Relaxed point defects in BaTbCuSeS2 (Pnma)

Each is one defect in a periodic cell, named by the atoms that it adds and removes. Nearby atoms may have rearranged, and its site needn't be the most stable one. Unless it was free, the lattice is the bulk crystal's, which may come from another functional.

One S vacancy (Ba12Cu12S23Se12Tb12, charge +2), loosely relaxed in r2SCAN:
71
Lattice="10.3356 0 0 0 12.1982 0 0 0 13.7048" pbc="T T T"
Ba 7.895 1.032 0.167
Ba 7.896 5.076 0.165
Ba 7.958 9.151 0.193
Se 4.535 1.017 1.525
Se 4.533 5.083 1.522
Se 4.534 9.15 1.521
S 0.641 1.015 1.628
S 0.642 5.089 1.628
S 0.643 9.151 1.616
S 7.758 3.051 2.584
S 7.753 7.107 2.582
S 7.753 11.194 2.581
Cu 2.552 1.015 2.97
Cu 2.552 5.088 2.969
Cu 2.553 9.15 2.958
Tb 0.017 3.051 3.375
Tb 5.174 3.052 3.443
Tb 0 7.135 3.396
Tb 5.175 7.114 3.433
Tb 0 11.166 3.395
Tb 5.175 11.185 3.433
Cu 7.696 1.012 3.867
Cu 7.696 5.089 3.866
Cu 7.709 9.151 3.871
S 2.583 7.133 4.244
S 2.583 11.167 4.243
S 2.586 3.051 4.275
S 5.802 1.046 5.248
S 5.803 5.055 5.249
S 5.796 9.15 5.203
Se 9.712 1.005 5.295
Se 9.711 5.098 5.297
Se 9.696 9.152 5.309
Ba 2.586 0.959 6.616
Ba 2.587 5.142 6.616
Ba 2.703 9.147 6.688
Ba 7.835 3.052 6.909
Ba 7.633 7.133 6.958
Ba 7.633 11.17 6.957
Se 0.769 3.049 8.363
Se 0.641 7.131 8.37
Se 0.64 11.168 8.372
S 4.527 7.053 8.512
S 4.526 11.248 8.512
S 7.688 1.026 9.383
S 7.688 5.079 9.384
S 7.747 9.15 9.415
Cu 2.612 7.13 9.83
Cu 2.611 11.167 9.83
Cu 2.287 3.05 10.192
Tb 5.151 9.15 10.2
Tb 10.289 0.985 10.264
Tb 10.291 5.118 10.264
Tb 0.004 9.15 10.281
Tb 5.223 0.826 10.464
Tb 5.226 5.281 10.468
Cu 7.759 3.049 10.657
Cu 7.807 7.117 10.706
Cu 7.804 11.183 10.705
S 2.605 1.015 11.109
S 2.606 5.084 11.11
S 2.593 9.149 11.13
S 9.681 3.05 11.993
S 9.706 7.099 12.038
S 9.704 11.199 12.035
Se 5.777 3.052 12.099
Se 5.861 7.201 12.224
Se 5.86 11.104 12.224
Ba 2.505 3.047 13.616
Ba 2.477 7.123 13.58
Ba 2.477 11.177 13.581

One S vacancy (Ba12Cu12S23Se12Tb12, charge +1, atomic moments summing to 0.4 μB), relaxed in r2SCAN:
71
Lattice="10.3356 0 0 0 12.1982 0 0 0 13.7048" pbc="T T T"
Ba 7.878 1.024 0.159
Ba 7.878 5.083 0.158
Ba 7.892 9.152 0.162
Se 4.519 1.02 1.529
Se 4.519 5.081 1.529
Se 4.523 9.15 1.527
S 0.647 1.02 1.639
S 0.646 5.084 1.639
S 0.644 9.151 1.632
S 7.755 3.051 2.576
S 7.749 7.112 2.574
S 7.75 11.189 2.573
Cu 2.549 1.015 2.994
Cu 2.548 5.086 2.994
Cu 2.55 9.15 2.983
Tb 0.012 3.051 3.395
Tb 5.169 3.051 3.442
Tb 0.003 7.126 3.403
Tb 5.168 7.114 3.439
Tb 0.003 11.175 3.403
Tb 5.168 11.186 3.44
Cu 7.701 1.011 3.861
Cu 7.701 5.09 3.861
Cu 7.71 9.152 3.864
S 2.588 3.05 4.296
S 2.585 7.122 4.278
S 2.584 11.177 4.277
S 5.806 1.038 5.238
S 5.804 5.063 5.24
S 5.803 9.149 5.208
Se 9.703 1.007 5.304
Se 9.702 5.097 5.304
Se 9.685 9.151 5.319
Ba 2.645 0.978 6.677
Ba 2.649 5.119 6.676
Ba 2.69 9.151 6.699
Ba 7.792 3.051 6.915
Ba 7.638 7.119 6.972
Ba 7.638 11.185 6.973
Se 0.742 3.051 8.379
Se 0.647 7.118 8.376
Se 0.646 11.18 8.376
S 4.522 7.082 8.505
S 4.522 11.221 8.505
S 7.708 1.036 9.385
S 7.707 5.068 9.385
S 7.74 9.15 9.416
Cu 2.614 7.12 9.843
Cu 2.614 11.18 9.843
Cu 2.624 3.05 9.923
Tb 5.15 9.151 10.233
Tb 10.315 1.013 10.277
Tb 10.315 5.09 10.277
Tb 10.332 9.151 10.28
Tb 5.184 0.934 10.376
Tb 5.186 5.17 10.377
Cu 7.753 3.051 10.674
Cu 7.788 7.101 10.702
Cu 7.787 11.198 10.702
S 2.583 1.035 11.11
S 2.584 5.066 11.107
S 2.582 9.15 11.137
S 9.673 3.05 12.021
S 9.688 7.107 12.04
S 9.687 11.193 12.04
Se 5.81 3.051 12.168
Se 5.826 7.143 12.188
Se 5.824 11.16 12.187
Ba 2.477 3.05 13.578
Ba 2.473 7.116 13.571
Ba 2.476 11.181 13.571

One Se vacancy (Ba12Cu12S24Se11Tb12, charge +2), loosely relaxed in r2SCAN:
71
Lattice="10.3356 0 0 0 12.1982 0 0 0 13.7048" pbc="T T T"
Ba 7.811 1.022 0.177
Ba 7.806 5.073 0.18
Ba 7.799 9.155 0.194
Se 4.501 1.011 1.51
Se 4.5 5.085 1.51
Se 4.513 9.145 1.502
S 0.619 1.017 1.657
S 0.62 5.082 1.654
S 0.619 9.147 1.656
S 7.747 3.049 2.594
S 7.752 7.101 2.598
S 7.753 11.196 2.598
Cu 2.532 1.013 2.988
Cu 2.531 5.084 2.988
Cu 2.536 9.148 2.972
Tb 5.146 3.048 3.391
Tb 10.33 3.049 3.433
Tb 5.163 7.129 3.418
Tb 10.331 7.109 3.432
Tb 5.164 11.166 3.414
Tb 10.331 11.185 3.43
Cu 7.722 1.017 3.885
Cu 7.722 5.08 3.887
Cu 7.707 9.148 3.878
S 2.581 3.048 4.292
S 2.585 7.125 4.262
S 2.585 11.169 4.262
S 5.776 1.008 5.184
S 5.775 5.086 5.183
S 5.785 9.149 5.193
Se 9.688 9.149 5.333
Se 9.693 1.053 5.384
Se 9.695 5.044 5.384
Ba 2.789 0.978 6.639
Ba 2.789 5.124 6.641
Ba 2.678 9.139 6.695
Ba 7.483 3.053 6.914
Ba 7.641 7.125 6.957
Ba 7.641 11.168 6.957
Se 0.664 7.021 8.391
Se 0.669 11.271 8.386
S 4.438 3.049 8.478
S 4.546 7.127 8.485
S 4.545 11.172 8.483
S 7.814 1.023 9.376
S 7.813 5.076 9.377
S 7.762 9.149 9.41
Cu 2.642 7.131 9.829
Cu 2.643 11.165 9.829
Tb 5.222 0.974 10.244
Cu 2.936 3.049 10.17
Tb 5.222 5.123 10.242
Tb 0.021 9.149 10.217
Tb 5.171 9.148 10.259
Tb 10.276 0.843 10.472
Tb 10.276 5.251 10.47
Cu 7.836 3.047 10.651
Cu 7.774 7.122 10.703
Cu 7.772 11.175 10.705
S 2.562 1.025 11.091
S 2.561 5.073 11.094
S 2.58 9.147 11.124
S 9.74 3.048 11.983
Se 5.839 3.051 12.103
S 9.662 7.176 12.086
S 9.664 11.118 12.084
Se 5.816 7.103 12.158
Se 5.813 11.194 12.157
Ba 2.44 3.043 13.611
Ba 2.473 7.123 13.582
Ba 2.471 11.175 13.58

One Ba vacancy (Ba11Cu12S24Se12Tb12, charge -2), relaxed in r2SCAN:
71
Lattice="10.3356 0 0 0 12.1982 0 0 0 13.7048" pbc="T T T"
Ba 7.87 1.02 0.123
Ba 7.873 5.089 0.129
Ba 7.874 9.151 0.126
Se 4.521 1.015 1.498
Se 4.51 5.093 1.526
Se 4.507 9.146 1.527
S 0.611 1.019 1.615
S 0.622 5.099 1.645
S 0.624 9.141 1.643
S 7.745 3.063 2.538
S 7.743 11.18 2.537
S 7.741 7.122 2.567
Cu 2.53 1.013 2.949
Cu 2.533 5.072 3.004
Cu 2.529 9.177 3.001
Tb 0.001 3.029 3.433
Tb 0 7.12 3.422
Tb 5.141 7.119 3.435
Tb 0.002 11.208 3.432
Tb 5.144 3.021 3.451
Tb 5.143 11.216 3.452
Cu 7.7 5.085 3.843
Cu 7.696 9.169 3.843
Cu 7.721 1.015 3.853
S 2.571 3.034 4.227
S 2.571 11.205 4.228
S 2.574 7.118 4.317
S 5.835 1.016 5.169
S 5.8 5.081 5.197
S 5.799 9.155 5.197
Se 9.662 1.017 5.31
Se 9.665 5.084 5.32
Se 9.661 9.155 5.319
Ba 2.705 4.9 6.702
Ba 2.706 9.332 6.706
Ba 7.629 3.035 6.987
Ba 7.629 7.12 6.993
Ba 7.629 11.203 6.992
Se 0.65 3.051 8.401
Se 0.696 7.117 8.364
Se 0.65 11.18 8.406
S 4.579 3.091 8.544
S 4.535 7.118 8.499
S 4.575 11.146 8.549
S 7.762 1.023 9.423
S 7.766 5.093 9.422
S 7.765 9.142 9.421
Cu 2.641 3.049 9.826
Cu 2.638 11.198 9.836
Cu 2.641 7.109 9.853
Tb 0.042 1.019 10.236
Tb 5.145 1.018 10.205
Tb 0.027 5.072 10.27
Tb 5.176 5.081 10.271
Tb 0.025 9.161 10.269
Tb 5.175 9.153 10.271
Cu 7.812 3.057 10.719
Cu 7.807 7.112 10.711
Cu 7.807 11.186 10.71
S 2.595 1.02 11.158
S 2.597 5.089 11.162
S 2.594 9.137 11.164
S 9.713 3.049 12.067
S 9.71 7.118 12.064
S 9.709 11.186 12.061
Se 5.841 3.044 12.18
Se 5.845 7.119 12.197
Se 5.84 11.193 12.18
Ba 2.472 3.049 13.576
Ba 2.467 7.116 13.577
Ba 2.472 11.184 13.568

One Tb vacancy (Ba12Cu12S24Se12Tb11, charge -3), relaxed in r2SCAN:
71
Lattice="10.3356 0 0 0 12.1982 0 0 0 13.7048" pbc="T T T"
Ba 7.857 5.105 0.108
Ba 7.861 9.128 0.104
Se 4.483 1.013 1.525
Se 4.478 5.074 1.53
Se 4.474 9.151 1.531
S 0.632 1.015 1.66
S 0.636 5.092 1.665
S 0.635 9.138 1.664
S 7.741 3.032 2.527
S 7.739 11.202 2.524
S 7.732 7.12 2.563
Cu 2.538 1.009 3
Cu 2.531 5.079 3.012
Cu 2.527 9.161 3.012
Tb 5.156 3.03 3.435
Tb 10.321 3.055 3.405
Tb 5.149 7.115 3.432
Tb 10.317 7.114 3.416
Tb 5.154 11.198 3.434
Tb 10.319 11.174 3.405
Cu 7.692 1.012 3.845
Cu 7.692 5.07 3.83
Cu 7.69 9.176 3.83
S 2.569 3.041 4.307
S 2.568 7.117 4.298
S 2.568 11.188 4.31
S 5.806 1.012 5.205
S 5.807 5.075 5.194
S 5.807 9.153 5.194
Se 9.673 1.015 5.294
Se 9.649 5.084 5.302
Se 9.646 9.147 5.3
Ba 2.679 5.08 6.747
Ba 2.684 9.149 6.752
Ba 2.542 1.011 6.856
Ba 7.641 7.116 6.995
Ba 7.713 2.994 7.105
Ba 7.714 11.234 7.111
Se 0.683 3.128 8.323
Se 0.686 11.093 8.326
Se 0.658 7.115 8.393
S 4.551 3.066 8.476
S 4.557 7.115 8.499
S 4.554 11.161 8.479
S 7.751 5.095 9.416
S 7.753 9.131 9.418
S 7.781 1.015 9.488
Cu 2.614 3.035 9.833
Cu 2.637 7.11 9.845
Cu 2.617 11.198 9.836
Tb 5.18 1.014 10.271
Tb 0.014 4.988 10.279
Tb 5.18 5.05 10.266
Tb 0.015 9.237 10.282
Tb 5.182 9.177 10.268
Cu 7.854 3.039 10.72
Cu 7.808 7.108 10.707
Cu 7.849 11.197 10.724
S 2.59 1.014 11.072
S 2.607 5.091 11.13
S 2.608 9.128 11.136
S 9.717 7.113 12.036
Se 5.833 3.065 12.191
S 9.681 3.223 12.172
Se 5.807 7.114 12.165
S 9.684 11.007 12.167
Se 5.827 11.164 12.192
Ba 2.409 2.991 13.442
Ba 2.408 11.229 13.441
Ba 8.062 1.014 13.64
Ba 2.444 7.109 13.552

One Tb vacancy (Ba12Cu12S24Se12Tb11, charge -2, atomic moments summing to 0.8 μB), relaxed in r2SCAN:
71
Lattice="10.3356 0 0 0 12.1982 0 0 0 13.7048" pbc="T T T"
Ba 7.858 5.097 0.119
Ba 7.866 9.132 0.115
Se 4.48 1.015 1.514
Se 4.479 5.072 1.523
Se 4.48 9.155 1.522
S 0.634 1.015 1.658
S 0.632 5.091 1.663
S 0.634 9.142 1.662
S 7.739 3.037 2.539
S 7.74 11.199 2.533
S 7.735 7.123 2.573
Cu 2.539 1.008 2.999
Cu 2.53 5.083 3.004
Cu 2.53 9.163 3.003
Tb 5.155 3.034 3.431
Tb 10.318 3.056 3.41
Tb 5.151 7.115 3.429
Tb 10.321 7.116 3.419
Tb 5.156 11.197 3.431
Tb 10.319 11.176 3.41
Cu 7.694 1.011 3.848
Cu 7.692 5.075 3.844
Cu 7.697 9.181 3.845
S 2.568 3.044 4.297
S 2.572 7.119 4.292
S 2.57 11.186 4.302
S 5.804 1.015 5.205
S 5.799 5.076 5.197
S 5.804 9.154 5.197
Se 9.668 1.017 5.308
Se 9.652 5.083 5.314
Se 9.655 9.155 5.322
Ba 2.681 5.079 6.736
Ba 2.703 9.145 6.738
Ba 2.577 1.013 6.814
Ba 7.634 7.116 6.993
Ba 7.687 3.016 7.07
Ba 7.689 11.22 7.08
Se 0.686 3.12 8.337
Se 0.695 11.096 8.344
Se 0.667 7.115 8.388
S 4.533 3.061 8.49
S 4.548 7.113 8.497
S 4.553 11.16 8.487
S 7.75 5.091 9.41
S 7.768 9.139 9.416
S 7.792 1.025 9.474
Cu 2.579 2.992 9.842
Cu 2.628 7.108 9.848
Cu 2.596 11.213 9.834
Tb 5.2 1.018 10.259
Tb 0.004 5.003 10.297
Tb 5.178 5.063 10.26
Tb 0.013 9.208 10.308
Tb 5.194 9.159 10.263
Cu 7.848 3.022 10.714
Cu 7.809 7.108 10.703
Cu 7.884 11.24 10.709
S 2.599 0.999 11.055
S 2.602 5.081 11.127
S 2.621 9.136 11.135
S 9.707 7.107 12.047
Se 5.826 3.053 12.178
S 9.665 3.215 12.163
Se 5.818 7.11 12.165
S 9.683 11.012 12.164
Se 5.851 11.174 12.171
Ba 2.388 3.011 13.466
Ba 2.406 11.204 13.475
Ba 2.443 7.107 13.554
Ba 8.051 1.017 13.677

One Cu vacancy (Ba12Cu11S24Se12Tb12, charge -1), loosely relaxed in r2SCAN:
71
Lattice="10.3356 0 0 0 12.1982 0 0 0 13.7048" pbc="T T T"
Ba 7.86 1.012 0.109
Ba 7.859 5.088 0.109
Ba 7.854 9.151 0.107
Se 4.499 1.021 1.525
Se 4.499 5.076 1.526
Se 4.503 9.147 1.541
S 0.637 1.019 1.642
S 0.637 5.082 1.64
S 0.629 9.149 1.662
S 7.744 3.049 2.549
S 7.742 7.118 2.548
S 7.743 11.181 2.549
Cu 2.535 1.015 2.997
Cu 2.535 5.083 2.997
Cu 2.534 9.148 3.011
Tb 5.161 3.049 3.441
Tb 10.329 3.049 3.411
Tb 5.158 7.108 3.435
Tb 10.324 7.111 3.418
Tb 5.158 11.189 3.435
Tb 10.325 11.186 3.417
Cu 7.703 1.011 3.849
Cu 7.703 5.088 3.848
Cu 7.696 9.149 3.847
S 2.576 3.049 4.298
S 2.576 7.104 4.304
S 2.576 11.191 4.303
S 5.804 1.008 5.196
S 5.805 5.089 5.196
S 5.8 9.147 5.202
Se 9.67 1.01 5.311
Se 9.67 5.09 5.309
Se 9.66 9.15 5.317
Ba 2.694 9.147 6.724
Ba 2.689 1.058 6.783
Ba 2.69 5.038 6.785
Ba 7.665 3.051 7.041
Ba 7.639 7.111 7.006
Ba 7.639 11.188 7.006
Se 0.614 3.043 8.376
S 4.615 3.051 8.449
Se 0.655 7.127 8.371
Se 0.658 11.169 8.372
S 4.534 7.128 8.49
S 4.536 11.17 8.49
S 7.757 1.005 9.444
S 7.756 5.094 9.444
S 7.755 9.149 9.415
Cu 2.628 7.136 9.856
Cu 2.635 11.169 9.853
Tb 5.129 1.051 10.232
Tb 5.128 5.049 10.233
Tb 0.046 1.035 10.261
Tb 0.045 5.061 10.257
Tb 0.006 9.149 10.291
Tb 5.173 9.148 10.278
Cu 7.805 3.05 10.72
Cu 7.798 7.117 10.709
Cu 7.797 11.181 10.708
S 2.589 9.148 11.133
S 2.589 0.914 11.166
S 2.586 5.186 11.165
S 9.717 3.049 12.054
S 9.703 7.115 12.052
S 9.7 11.18 12.054
Se 5.815 3.049 12.174
Se 5.822 7.106 12.167
Se 5.821 11.192 12.167
Ba 2.486 3.046 13.473
Ba 2.474 7.138 13.567
Ba 2.471 11.157 13.566

One interstitial S atom (Ba12Cu12S25Se12Tb12, charge -2), loosely relaxed in r2SCAN:
73
Lattice="10.3356 0 0 0 12.1982 0 0 0 13.7048" pbc="T T T"
Ba 7.896 9.146 0.126
Ba 7.787 1.044 0.185
Ba 7.785 5.062 0.189
Se 4.535 1.019 1.607
Se 4.541 5.075 1.608
Se 4.543 9.152 1.627
S 0.681 1.012 1.74
S 0.689 5.1 1.734
S 0.79 9.165 2.191
S 7.786 3.049 2.631
S 7.814 7.121 2.638
S 7.816 11.182 2.637
Cu 2.579 1.015 3.091
Cu 2.581 5.086 3.089
Cu 2.733 9.15 3.295
Tb 5.196 3.048 3.504
Tb 0.04 3.057 3.463
Tb 5.224 7.121 3.514
Tb 5.222 11.181 3.513
Tb 0.069 7.123 3.574
Tb 0.065 11.19 3.585
Cu 7.749 1.007 3.916
Cu 7.746 5.089 3.911
Cu 7.748 9.149 3.94
S 2.618 3.052 4.371
S 2.675 7.066 4.458
S 2.675 11.238 4.463
S 5.836 1.021 5.255
S 5.837 5.078 5.256
S 5.845 9.15 5.28
Se 9.696 1.062 5.412
Se 9.691 5.053 5.41
Se 9.664 9.153 5.484
Ba 2.644 1.046 6.809
Ba 2.64 5.056 6.804
Ba 2.624 9.144 6.862
Ba 7.605 3.049 6.975
Ba 7.656 7.119 7.044
Ba 7.656 11.186 7.048
Se 0.607 3.048 8.369
S 4.463 3.051 8.516
Se 0.595 7.109 8.455
S 4.52 7.077 8.466
Se 0.594 11.181 8.457
S 4.525 11.226 8.463
S 7.647 1.081 9.363
S 7.639 5.012 9.351
S 7.766 9.147 9.44
Cu 2.609 7.052 9.834
Cu 2.613 11.255 9.83
Cu 2.558 3.053 9.871
Tb 5.196 9.151 10.224
Tb 5.098 1.022 10.275
Tb 10.243 1.05 10.277
Tb 10.238 5.046 10.275
Tb 5.094 5.079 10.271
Cu 7.596 7.026 10.605
Tb 10.326 9.134 10.576
Cu 7.621 11.262 10.621
Cu 7.719 3.052 10.717
S 2.693 9.155 10.933
S 2.514 1.039 11.155
S 2.51 5.063 11.157
S 9.378 6.789 11.963
S 9.413 11.491 11.981
S 9.611 3.049 12.084
Se 5.748 3.053 12.197
Se 5.727 7.115 12.183
Se 5.736 11.185 12.184
S 0.458 9.11 13.115
Ba 2.457 3.046 13.613
Ba 2.543 7.127 13.572
Ba 2.492 11.162 13.57

One interstitial S atom (Ba12Cu12S25Se12Tb12, charge -1, atomic moments summing to 0.7 μB), loosely relaxed in r2SCAN:
73
Lattice="10.3356 0 0 0 12.1982 0 0 0 13.7048" pbc="T T T"
Ba 7.811 1.049 0.184
Ba 7.814 5.076 0.19
Ba 7.66 9.185 0.171
Se 4.511 1.002 1.588
Se 4.576 5.069 1.621
Se 4.543 9.179 1.636
S 0.668 1.043 1.735
S 0.699 5.12 1.711
S 0.814 9.292 2.059
S 7.785 3.064 2.63
S 7.803 7.14 2.625
S 7.803 11.209 2.642
Cu 2.572 1.032 3.083
Cu 2.587 5.098 3.07
Cu 2.708 9.183 3.263
Tb 5.194 3.042 3.5
Tb 0.04 3.096 3.461
Tb 5.226 7.129 3.533
Tb 0.071 7.167 3.484
Tb 5.213 11.21 3.524
Tb 0.047 11.255 3.585
Cu 7.745 1.032 3.922
Cu 7.744 5.107 3.909
Cu 7.75 9.173 3.925
S 2.617 3.069 4.364
S 2.654 7.104 4.409
S 2.661 11.253 4.447
S 5.838 1.034 5.27
S 5.839 5.083 5.26
S 5.848 9.164 5.276
Se 9.696 1.096 5.415
Se 9.709 5.109 5.376
Se 9.695 9.17 5.427
Ba 2.668 1.028 6.798
Ba 2.652 5.094 6.779
Ba 2.625 9.156 6.827
Ba 7.62 3.052 6.99
Ba 7.674 7.141 7.023
Ba 7.676 11.195 7.047
Se 0.635 3.014 8.363
S 4.477 3.048 8.516
Se 0.602 7.134 8.453
S 4.502 7.112 8.496
Se 0.595 11.144 8.483
S 4.521 11.218 8.495
S 7.652 5.025 9.344
S 7.689 1.046 9.418
S 7.75 9.173 9.447
Cu 2.579 3.045 9.879
Cu 2.596 7.096 9.863
Cu 2.611 11.229 9.856
Tb 10.283 5.001 10.218
Tb 5.159 9.173 10.234
Tb 5.119 1.03 10.292
Tb 10.282 1.02 10.301
Tb 5.099 5.073 10.26
Cu 7.582 7.07 10.531
Tb 10.293 9.088 10.573
Cu 7.744 3.053 10.72
Cu 7.7 11.227 10.718
S 2.64 9.164 11.064
S 2.536 1.021 11.178
S 2.52 5.07 11.155
S 9.363 6.778 11.865
S 9.64 3.044 12.076
S 9.558 11.382 12.077
Se 5.773 3.069 12.193
Se 5.748 7.11 12.153
Se 5.733 11.207 12.186
S 0.168 8.522 13.225
Ba 2.469 3.051 13.613
Ba 2.727 7.084 13.601
Ba 2.321 11.098 13.593

One interstitial Se atom (Ba12Cu12S24Se13Tb12, charge -2), loosely relaxed in r2SCAN:
73
Lattice="10.3356 0 0 0 12.1982 0 0 0 13.7048" pbc="T T T"
Ba 7.947 9.151 0.122
Ba 7.793 1.024 0.19
Ba 7.791 5.076 0.192
Se 4.522 1.023 1.606
Se 4.528 5.073 1.61
Se 4.545 9.149 1.638
S 0.668 1.016 1.75
S 0.671 5.091 1.749
Se 0.754 9.159 2.099
S 7.772 3.05 2.634
S 7.804 7.113 2.65
S 7.806 11.185 2.65
Cu 2.566 1.016 3.091
Cu 2.568 5.086 3.092
Cu 2.759 9.149 3.346
Tb 5.181 3.048 3.499
Tb 0.026 3.053 3.471
Tb 5.213 7.116 3.515
Tb 5.212 11.183 3.513
Tb 0.044 7.074 3.625
Tb 0.041 11.233 3.63
Cu 7.736 1.018 3.923
Cu 7.734 5.085 3.923
Cu 7.745 9.151 3.944
S 2.606 3.051 4.373
S 2.668 7.061 4.471
S 2.667 11.24 4.471
S 5.82 1.027 5.255
S 5.818 5.072 5.254
S 5.835 9.148 5.279
Se 9.673 1.083 5.438
Se 9.673 5.028 5.436
Se 9.656 9.149 5.491
Ba 2.661 1.03 6.807
Ba 2.656 5.066 6.807
Ba 2.641 9.151 6.872
Ba 7.575 3.051 6.988
Ba 7.641 7.11 7.047
Ba 7.642 11.191 7.047
Se 0.623 3.048 8.368
Se 0.606 7.101 8.436
Se 0.603 11.192 8.439
S 4.481 3.05 8.523
S 4.543 7.072 8.469
S 4.546 11.231 8.468
S 7.652 1.081 9.364
S 7.648 5.015 9.356
S 7.766 9.149 9.43
Cu 2.621 7.044 9.818
Cu 2.622 11.261 9.814
Cu 2.573 3.053 9.868
Tb 5.207 9.151 10.234
Tb 5.11 1.018 10.286
Tb 10.251 1.052 10.271
Tb 10.249 5.046 10.271
Tb 5.108 5.083 10.283
Tb 10.331 9.139 10.507
Cu 7.609 7.028 10.611
Cu 7.626 11.264 10.621
Cu 7.731 3.051 10.718
S 2.705 9.154 10.895
S 2.524 1.042 11.151
S 2.522 5.061 11.153
S 9.389 6.777 11.966
S 9.417 11.51 11.975
S 9.62 3.047 12.088
Se 5.762 3.051 12.204
Se 5.741 7.122 12.192
Se 5.746 11.181 12.191
S 0.492 9.124 13.024
Ba 2.509 11.159 13.546
Ba 2.439 3.049 13.616
Ba 2.536 7.132 13.556

One interstitial Se atom (Ba12Cu12S24Se13Tb12, charge -1, atomic moments summing to 0.7 μB), loosely relaxed in r2SCAN:
73
Lattice="10.3356 0 0 0 12.1982 0 0 0 13.7048" pbc="T T T"
Ba 7.86 9.149 0.132
Ba 7.805 1.016 0.177
Ba 7.8 5.087 0.181
Se 4.543 1.036 1.616
Se 4.539 5.064 1.614
Se 4.566 9.147 1.62
S 0.67 1.011 1.73
S 0.668 5.084 1.733
Se 0.696 9.137 2.058
S 7.771 3.048 2.631
S 7.795 7.105 2.644
S 7.796 11.19 2.642
Cu 2.567 1.017 3.078
Cu 2.566 5.08 3.079
Cu 2.748 9.146 3.253
Tb 0.029 3.047 3.453
Tb 5.183 3.051 3.513
Tb 5.214 7.108 3.523
Tb 5.214 11.187 3.524
Tb 0.013 7.013 3.619
Tb 0.014 11.274 3.613
Cu 7.73 1.016 3.924
Cu 7.728 5.082 3.924
Cu 7.743 9.149 3.935
S 2.601 3.048 4.372
S 2.644 7.078 4.421
S 2.643 11.217 4.42
S 5.818 1.02 5.264
S 5.818 5.078 5.266
S 5.834 9.148 5.272
Se 9.672 1.082 5.435
Se 9.666 5.011 5.44
Se 9.676 9.148 5.45
Ba 2.65 1.011 6.799
Ba 2.649 5.089 6.799
Ba 2.623 9.146 6.835
Ba 7.56 3.049 7.01
Ba 7.642 11.175 7.049
Ba 7.642 7.125 7.051
Se 0.621 3.05 8.369
S 4.473 3.053 8.507
Se 0.585 7.139 8.462
S 4.516 7.088 8.48
Se 0.583 11.156 8.458
S 4.514 11.211 8.479
S 7.655 1.073 9.369
S 7.658 5.03 9.374
S 7.764 9.149 9.437
Cu 2.602 7.063 9.834
Cu 2.599 11.238 9.833
Cu 2.573 3.052 9.86
Tb 5.184 9.148 10.221
Tb 5.105 1.025 10.269
Tb 10.252 1.049 10.267
Tb 5.107 5.078 10.272
Tb 10.257 5.053 10.274
Cu 7.646 7.048 10.62
Tb 10.311 9.15 10.573
Cu 7.644 11.251 10.611
Cu 7.728 3.052 10.719
S 2.668 9.15 10.974
S 2.521 1.043 11.144
S 2.523 5.059 11.147
S 9.446 6.862 11.977
S 9.441 11.438 11.965
S 9.619 3.047 12.085
Se 5.762 3.05 12.199
Se 5.758 7.117 12.174
Se 5.764 11.186 12.17
S 0.573 9.183 13.297
Ba 2.619 7.084 13.545
Ba 2.654 11.219 13.542
Ba 2.443 3.053 13.603

One interstitial Ba atom (Ba13Cu12S24Se12Tb12, charge +2), loosely relaxed in r2SCAN:
73
Lattice="10.3356 0 0 0 12.1982 0 0 0 13.7048" pbc="T T T"
Ba 7.919 1.115 0.21
Ba 7.892 5.083 0.179
Ba 7.923 9.054 0.208
Ba 1.235 11.184 0.169
Se 4.432 5.08 1.55
Se 4.367 1.061 1.648
Se 4.374 9.097 1.648
S 0.527 5.082 1.737
S 0.397 1.122 1.869
S 0.404 9.045 1.87
S 7.649 3.076 2.644
S 7.65 7.089 2.641
S 7.637 11.186 2.594
Cu 2.462 5.086 3.023
Cu 2.372 1.015 3.094
Cu 2.382 9.15 3.09
Tb 5.069 3.095 3.501
Tb 5.071 7.066 3.502
Tb 10.21 3.126 3.579
Tb 10.211 7.04 3.578
Tb 5.062 11.181 3.554
Tb 10.145 11.181 3.695
Cu 7.608 1.018 3.909
Cu 7.626 5.088 3.944
Cu 7.606 9.145 3.896
S 2.486 3.062 4.334
S 2.487 7.101 4.334
S 2.454 11.18 4.328
S 5.695 1.031 5.235
S 5.7 9.132 5.234
S 5.704 5.081 5.26
Se 9.554 1.056 5.447
Se 9.549 9.11 5.443
Se 9.577 5.084 5.483
Ba 2.736 1.026 6.736
Ba 2.744 5.078 6.742
Ba 2.735 9.135 6.737
Ba 7.519 11.183 6.94
Ba 7.538 3.092 7.008
Ba 7.535 7.072 7.005
Se 0.792 3.086 8.412
Se 0.794 7.075 8.412
Se 0.813 11.18 8.394
S 4.588 3.088 8.535
S 4.585 7.075 8.535
S 4.613 11.182 8.505
S 7.919 1.103 9.272
S 7.918 9.055 9.265
S 7.832 5.083 9.479
Cu 2.726 3.053 9.924
Cu 2.725 7.113 9.933
Cu 2.745 11.182 9.914
Tb 5.341 1.081 10.129
Tb 5.34 9.081 10.125
Cu 8.198 11.176 10.122
Tb 0.159 1.067 10.228
Tb 0.159 9.093 10.227
Tb 0.091 5.081 10.326
Tb 5.256 5.082 10.353
Cu 7.886 3.037 10.733
Cu 7.885 7.124 10.731
S 2.738 0.973 11.242
S 2.67 5.08 11.224
S 2.737 9.184 11.242
Se 6.555 11.182 11.773
S 9.689 11.177 11.83
S 9.782 3.017 12.078
S 9.781 7.144 12.078
Se 5.903 2.988 12.193
Se 5.901 7.18 12.193
Ba 4.223 11.174 13.164
Ba 2.377 3.068 13.64
Ba 2.375 7.094 13.64
